Relaxed crystal structures

GdAg16In15Se16S16 (P2), relaxed in r2SCAN+rVV10:
{"group": "P2", "cell": {"a": 12.125, "b": 11.625, "c": 11.772, "beta": 90.14}, "sites": [["Gd", "1a", 0, 0.6165, 0], ["In", "1b", 0, 0.6253, 0.5], ["In", "1c", 0.5, 0.6249, 0], ["In", "1d", 0.5, 0.6244, 0.5], ["In", "2e", 0.2568, 0.8806, 0.0018], ["In", "2e", 0.251, 0.8737, 0.4996], ["In", "2e", 0.2523, 0.1255, 0.2504], ["In", "2e", 0.2528, 0.1241, 0.748], ["In", "2e", -0.0028, 0.3665, 0.2611], ["In", "2e", 0.5001, 0.3755, 0.2488], ["Ag", "1a", 0, 0.1049, 0], ["Ag", "1b", 0, 0.0922, 0.5], ["Ag", "1c", 0.5, 0.1187, 0], ["Ag", "1d", 0.5, 0.1065, 0.5], ["Ag", "2e", 0.2422, 0.3962, 0.0037], ["Ag", "2e", 0.2512, 0.3949, 0.502], ["Ag", "2e", 0.2433, 0.6033, 0.2433], ["Ag", "2e", 0.252, 0.6112, 0.7472], ["Ag", "2e", -0.0021, 0.8978, 0.2472], ["Ag", "2e", 0.4954, 0.8887, 0.2541], ["Se", "2e", 0.1303, 0.7596, 0.1288], ["Se", "2e", 0.6237, 0.7515, 0.128], ["Se", "2e", 0.1233, 0.7525, 0.6283], ["Se", "2e", 0.6288, 0.7443, 0.6283], ["Se", "2e", 0.1222, 0.2492, 0.1257], ["Se", "2e", 0.6293, 0.2544, 0.1222], ["Se", "2e", 0.1275, 0.2416, 0.6131], ["Se", "2e", 0.6238, 0.2517, 0.6217], ["S", "2e", 0.1188, 0.4916, 0.8607], ["S", "2e", 0.6157, 0.4994, 0.8765], ["S", "2e", 0.1146, 0.4986, 0.3766], ["S", "2e", 0.6139, 0.5006, 0.3743], ["S", "2e", 0.138, -0.002, 0.3726], ["S", "2e", 0.6329, -0.0026, 0.3754], ["S", "2e", 0.1387, 0.0024, 0.8762], ["S", "2e", 0.6287, 0.0056, 0.8741]]}

AgInSeS (I212121), relaxed in r2SCANh:
{"group": "I2_12_12_1", "cell": {"a": 5.937, "b": 6.086, "c": 11.581}, "sites": [["Ag", "4c", 0, 0.25, 0.1081], ["In", "4c", 0, 0.25, 0.6239], ["Se", "4a", 0.751, 0, 0.25], ["S", "4b", 0.25, 0.9782, 0]]}

AgInSeS (C2), relaxed in r2SCAN+rVV10:
{"group": "I2", "cell": {"a": 5.85, "b": 6.1, "c": 11.507, "beta": 89.44}, "sites": [["Ag", "4c", 0.7821, 0.285, 0.1031], ["In", "4c", 0.7557, 0.2674, 0.6262], ["Se", "4c", 0.5088, 0.0325, 0.2431], ["S", "2a", 0, 0.9885, 0], ["S", "2b", 0, 0.0313, 0.5]]}

LiGdAg15In15Se16S16 (P2), relaxed in r2SCAN+rVV10:
{"group": "P2", "cell": {"a": 12.105, "b": 11.62, "c": 11.748, "beta": 90.11}, "sites": [["Gd", "1a", 0, 0.6177, 0], ["In", "1b", 0, 0.6253, 0.5], ["In", "1c", 0.5, 0.6245, 0], ["In", "1d", 0.5, 0.6242, 0.5], ["In", "2e", 0.2578, 0.8815, 0.0015], ["In", "2e", 0.2516, 0.8739, 0.4998], ["In", "2e", 0.2536, 0.1259, 0.2497], ["In", "2e", 0.2537, 0.1237, 0.7491], ["In", "2e", -0.0025, 0.3664, 0.2597], ["In", "2e", 0.4993, 0.3751, 0.2486], ["Ag", "1a", 0, 0.1052, 0], ["Ag", "1b", 0, 0.0932, 0.5], ["Li", "1c", 0.5, 0.1173, 0], ["Ag", "1d", 0.5, 0.1059, 0.5], ["Ag", "2e", 0.2478, 0.3899, -0.0009], ["Ag", "2e", 0.2504, 0.3958, 0.5025], ["Ag", "2e", 0.2443, 0.604, 0.2445], ["Ag", "2e", 0.2511, 0.6108, 0.7488], ["Ag", "2e", -0.0013, 0.8977, 0.2481], ["Ag", "2e", 0.4927, 0.892, 0.2502], ["Se", "2e", 0.1316, 0.7603, 0.1288], ["Se", "2e", 0.6232, 0.7516, 0.1285], ["Se", "2e", 0.1235, 0.7523, 0.6284], ["Se", "2e", 0.6276, 0.7454, 0.6289], ["Se", "2e", 0.1232, 0.2492, 0.1249], ["Se", "2e", 0.6217, 0.2474, 0.1206], ["Se", "2e", 0.1282, 0.2416, 0.6147], ["Se", "2e", 0.6243, 0.252, 0.6203], ["S", "2e", 0.1194, 0.4902, 0.8629], ["S", "2e", 0.6165, 0.4991, 0.8769], ["S", "2e", 0.1143, 0.4986, 0.376], ["S", "2e", 0.614, 0.5005, 0.3733], ["S", "2e", 0.1392, -0.0013, 0.3725], ["S", "2e", 0.6321, -0.0033, 0.3745], ["S", "2e", 0.1381, 0.0018, 0.8758], ["S", "2e", 0.6265, 0.0113, 0.8799]]}

Ag16In15CmSe16S16 (P2), relaxed in r2SCAN+rVV10:
{"group": "P2", "cell": {"a": 12.127, "b": 11.631, "c": 11.773, "beta": 90.14}, "sites": [["Cm", "1a", 0, 0.616, 0], ["In", "1b", 0, 0.6253, 0.5], ["In", "1c", 0.5, 0.6249, 0], ["In", "1d", 0.5, 0.6245, 0.5], ["In", "2e", 0.2574, 0.8811, 0.0018], ["In", "2e", 0.251, 0.8737, 0.4995], ["In", "2e", 0.2523, 0.1256, 0.2505], ["In", "2e", 0.2528, 0.124, 0.7479], ["In", "2e", -0.0029, 0.3658, 0.2619], ["In", "2e", 0.5002, 0.3754, 0.2489], ["Ag", "1a", 0, 0.105, 0], ["Ag", "1b", 0, 0.0918, 0.5], ["Ag", "1c", 0.5, 0.119, 0], ["Ag", "1d", 0.5, 0.1065, 0.5], ["Ag", "2e", 0.2423, 0.396, 0.004], ["Ag", "2e", 0.2513, 0.395, 0.5018], ["Ag", "2e", 0.2433, 0.6032, 0.2432], ["Ag", "2e", 0.252, 0.6114, 0.747], ["Ag", "2e", -0.0023, 0.8979, 0.2472], ["Ag", "2e", 0.4954, 0.8886, 0.2542], ["Se", "2e", 0.1313, 0.7608, 0.1297], ["Se", "2e", 0.6237, 0.7515, 0.128], ["Se", "2e", 0.1233, 0.7526, 0.6283], ["Se", "2e", 0.6288, 0.7442, 0.6283], ["Se", "2e", 0.1221, 0.2492, 0.126], ["Se", "2e", 0.6292, 0.2544, 0.1224], ["Se", "2e", 0.1278, 0.2412, 0.6124], ["Se", "2e", 0.6237, 0.2517, 0.6217], ["S", "2e", 0.1201, 0.4901, 0.8594], ["S", "2e", 0.6156, 0.4993, 0.8765], ["S", "2e", 0.1145, 0.4986, 0.3765], ["S", "2e", 0.6139, 0.5007, 0.3744], ["S", "2e", 0.1381, -0.002, 0.3726], ["S", "2e", 0.6329, -0.0027, 0.3755], ["S", "2e", 0.1389, 0.0025, 0.8763], ["S", "2e", 0.6284, 0.0059, 0.8739]]}

EuAg15CdIn15Se16S16 (P1), relaxed in r2SCAN+rVV10:
{"group": "P1", "cell": {"a": 12.257, "b": 11.549, "c": 11.787, "alpha": 90.08, "beta": 90.25, "gamma": 90.09}, "sites": [["Eu", "1a", 0.0003, 0.0975, -0.0051], ["Cd", "1a", 0.2612, 0.1305, 0.7392], ["Ag", "1a", 0.0029, 0.1025, 0.503], ["Ag", "1a", 0.4958, 0.1074, -0.0045], ["Ag", "1a", 0.4981, 0.1088, 0.4967], ["Ag", "1a", 0.2512, 0.399, -0.0119], ["Ag", "1a", 0.7454, 0.3945, 0.0112], ["Ag", "1a", 0.2474, 0.3986, 0.5077], ["Ag", "1a", 0.7516, 0.3952, 0.4986], ["Ag", "1a", 0.2473, 0.6046, 0.2464], ["Ag", "1a", 0.7533, 0.6131, 0.7535], ["Ag", "1a", 0.249, 0.6042, 0.7476], ["Ag", "1a", 0.7504, 0.6052, 0.2505], ["Ag", "1a", 0, 0.8972, 0.249], ["Ag", "1a", 0.0047, 0.8989, 0.7485], ["Ag", "1a", 0.4977, 0.8924, 0.2557], ["Ag", "1a", 0.4982, 0.892, 0.7489], ["In", "1a", -0.0007, 0.6274, 0.0004], ["In", "1a", 0, 0.6283, 0.499], ["In", "1a", 0.501, 0.6197, 0.0002], ["In", "1a", 0.5008, 0.6251, 0.4996], ["In", "1a", 0.2579, 0.8694, 0.0001], ["In", "1a", 0.7392, 0.8704, -0.0002], ["In", "1a", 0.2539, 0.874, 0.5002], ["In", "1a", 0.7507, 0.8733, 0.5005], ["In", "1a", 0.2551, 0.1233, 0.2543], ["In", "1a", 0.7438, 0.1242, 0.7445], ["In", "1a", 0.7421, 0.1294, 0.2589], ["In", "1a", -0.0011, 0.3779, 0.2548], ["In", "1a", 0.0007, 0.3795, 0.7406], ["In", "1a", 0.4972, 0.3766, 0.2508], ["In", "1a", 0.5027, 0.3766, 0.7534], ["Se", "1a", 0.1249, 0.7533, 0.1279], ["Se", "1a", 0.8768, 0.7587, 0.8752], ["Se", "1a", 0.6207, 0.7472, 0.1314], ["Se", "1a", 0.3787, 0.7444, 0.8711], ["Se", "1a", 0.1256, 0.7512, 0.6271], ["Se", "1a", 0.8754, 0.752, 0.37], ["Se", "1a", 0.6263, 0.7496, 0.6277], ["Se", "1a", 0.3733, 0.7452, 0.3705], ["Se", "1a", 0.1331, 0.2588, 0.129], ["Se", "1a", 0.8655, 0.2613, 0.8681], ["Se", "1a", 0.6207, 0.2485, 0.1246], ["Se", "1a", 0.3782, 0.2551, 0.8781], ["Se", "1a", 0.1224, 0.252, 0.6196], ["Se", "1a", 0.8768, 0.2488, 0.3805], ["Se", "1a", 0.6234, 0.2533, 0.6188], ["Se", "1a", 0.373, 0.2554, 0.3813], ["S", "1a", 0.1104, 0.5033, 0.873], ["S", "1a", 0.8868, 0.5011, 0.126], ["S", "1a", 0.6209, 0.5022, 0.876], ["S", "1a", 0.3833, 0.4993, 0.1242], ["S", "1a", 0.115, 0.5028, 0.376], ["S", "1a", 0.8826, 0.5069, 0.6232], ["S", "1a", 0.6149, 0.5001, 0.3743], ["S", "1a", 0.3888, 0.5014, 0.6265], ["S", "1a", 0.1368, -0.0009, 0.3746], ["S", "1a", 0.8645, -0.0002, 0.6263], ["S", "1a", 0.6333, -0.0014, 0.3792], ["S", "1a", 0.3714, 0.9962, 0.6182], ["S", "1a", 0.1541, 0.9893, 0.8647], ["S", "1a", 0.8484, 0.9925, 0.1364], ["S", "1a", 0.6324, 0.001, 0.8741], ["S", "1a", 0.3674, -0.0002, 0.1264]]}

Ag15CdMnIn15Se16S16 (P2), relaxed in r2SCAN+rVV10:
{"group": "P2", "cell": {"a": 12.121, "b": 11.587, "c": 11.726, "beta": 90}, "sites": [["Mn", "1a", 0, 0.1129, 0], ["Cd", "1d", 0.5, 0.6244, 0.5], ["In", "1a", 0, 0.6253, 0], ["In", "1b", 0, 0.6261, 0.5], ["In", "1c", 0.5, 0.6264, 0], ["In", "2e", 0.2488, 0.8716, 0.0039], ["In", "2e", 0.2504, 0.8726, 0.4964], ["In", "2e", 0.2503, 0.1222, 0.2513], ["In", "2e", 0.2486, 0.1272, 0.7501], ["In", "2e", -0.0039, 0.378, 0.2509], ["In", "2e", 0.5043, 0.3759, 0.25], ["Ag", "1b", 0, 0.1069, 0.5], ["Ag", "1c", 0.5, 0.1009, 0], ["Ag", "1d", 0.5, 0.105, 0.5], ["Ag", "2e", 0.2519, 0.3918, 0.0001], ["Ag", "2e", 0.2529, 0.3951, 0.4982], ["Ag", "2e", 0.2545, 0.6053, 0.2547], ["Ag", "2e", 0.2517, 0.6052, 0.7514], ["Ag", "2e", -0.0024, 0.8941, 0.249], ["Ag", "2e", 0.4999, 0.8969, 0.2539], ["Se", "2e", 0.124, 0.7471, 0.1314], ["Se", "2e", 0.6255, 0.7533, 0.1286], ["Se", "2e", 0.1256, 0.7502, 0.6291], ["Se", "2e", 0.6248, 0.7529, 0.6303], ["Se", "2e", 0.1203, 0.247, 0.121], ["Se", "2e", 0.6247, 0.2462, 0.1191], ["Se", "2e", 0.1249, 0.2507, 0.6205], ["Se", "2e", 0.6248, 0.2496, 0.6245], ["S", "2e", 0.1165, 0.4999, 0.8775], ["S", "2e", 0.6141, 0.4991, 0.8755], ["S", "2e", 0.1146, 0.4991, 0.3745], ["S", "2e", 0.6173, 0.498, 0.3725], ["S", "2e", 0.1326, 0.0004, 0.3747], ["S", "2e", 0.6394, 0.0009, 0.3746], ["S", "2e", 0.1296, 0.0055, 0.8833], ["S", "2e", 0.6364, -0.0007, 0.8754]]}

GdAg16In14GaSe16S16 (P1), relaxed in r2SCAN+rVV10:
{"group": "P1", "cell": {"a": 10.977, "b": 11.574, "c": 19.035, "alpha": 90.06, "beta": 120.5, "gamma": 58.04}, "sites": [["Gd", "1a", -0.0091, 0.6117, -0.0012], ["Ga", "1a", 0.6051, 0.5636, 0.9313], ["In", "1a", 0.0009, 0.1234, 0.5014], ["In", "1a", 0.7454, 0.2562, 0.1226], ["In", "1a", 0.2545, -0.0069, 0.8732], ["In", "1a", 0.5047, 0.873, 0.2508], ["In", "1a", 0.4974, 0.3804, 0.7521], ["In", "1a", 0.2502, 0.5001, 0.375], ["In", "1a", 0.7484, 0.7504, 0.6258], ["In", "1a", 0.8748, 0.9426, 0.8102], ["In", "1a", 0.1251, 0.8185, 0.1896], ["In", "1a", 0.3975, 0.1657, 0.067], ["In", "1a", 0.8763, 0.4361, 0.3141], ["In", "1a", 0.1253, 0.3131, 0.6891], ["In", "1a", 0.6232, 0.0631, 0.4373], ["In", "1a", 0.3739, 0.6885, 0.5621], ["Ag", "1a", -0.0025, 0.1129, 0.0018], ["Ag", "1a", 0.0024, 0.6076, 0.4995], ["Ag", "1a", 0.7674, 0.7069, 0.118], ["Ag", "1a", 0.2287, 0.4902, 0.8802], ["Ag", "1a", 0.5094, 0.353, 0.2541], ["Ag", "1a", 0.5002, 0.8538, 0.7505], ["Ag", "1a", 0.2573, 0.9852, 0.3756], ["Ag", "1a", 0.7432, 0.238, 0.6235], ["Ag", "1a", 0.8806, 0.4498, 0.8197], ["Ag", "1a", 0.111, 0.3405, 0.1764], ["Ag", "1a", 0.627, 0.0859, 0.9362], ["Ag", "1a", 0.3815, 0.7106, 0.0634], ["Ag", "1a", 0.8649, 0.9607, 0.3055], ["Ag", "1a", 0.1354, 0.8172, 0.6918], ["Ag", "1a", 0.6232, 0.5812, 0.4377], ["Ag", "1a", 0.3742, 0.2086, 0.565], ["Se", "1a", 0.1238, 0.6984, 0.9404], ["Se", "1a", 0.8702, 0.8237, 0.064], ["Se", "1a", 0.8552, 0.3309, 0.0524], ["Se", "1a", 0.133, 0.1793, 0.9399], ["Se", "1a", 0.6475, 0.9106, 0.1882], ["Se", "1a", 0.37, 0.5595, 0.8201], ["Se", "1a", 0.3783, 0.5618, 0.3124], ["Se", "1a", 0.62, 0.94, 0.6887], ["Se", "1a", 0.1317, 0.1848, 0.4407], ["Se", "1a", 0.8711, 0.3156, 0.5627], ["Se", "1a", 0.8779, 0.8105, 0.5636], ["Se", "1a", 0.1182, 0.6938, 0.4348], ["Se", "1a", 0.6277, 0.4377, 0.6894], ["Se", "1a", 0.3677, 0.071, 0.3072], ["Se", "1a", 0.384, 0.0599, 0.8143], ["Se", "1a", 0.6186, 0.4439, 0.1868], ["S", "1a", 0.7218, 0.6161, 0.8775], ["S", "1a", 0.2721, 0.3545, 0.1238], ["S", "1a", 0.5039, 0.2492, 0.0067], ["S", "1a", 0.5009, 0.7394, 0.9867], ["S", "1a", 0.2546, 0.8764, 0.1326], ["S", "1a", 0.7473, 0.1314, 0.867], ["S", "1a", 0.0121, 0.489, 0.2597], ["S", "1a", 0.9898, 0.5028, 0.7439], ["S", "1a", 0.7597, 0.1175, 0.3842], ["S", "1a", 0.2435, 0.876, 0.6184], ["S", "1a", 0.5033, 0.7499, 0.5072], ["S", "1a", 0.4933, 0.253, 0.4929], ["S", "1a", 0.2536, 0.3769, 0.6346], ["S", "1a", 0.7464, 0.6266, 0.3693], ["S", "1a", 0.0037, 0.0003, 0.7536], ["S", "1a", 0.9949, 0.0117, 0.2433]]}
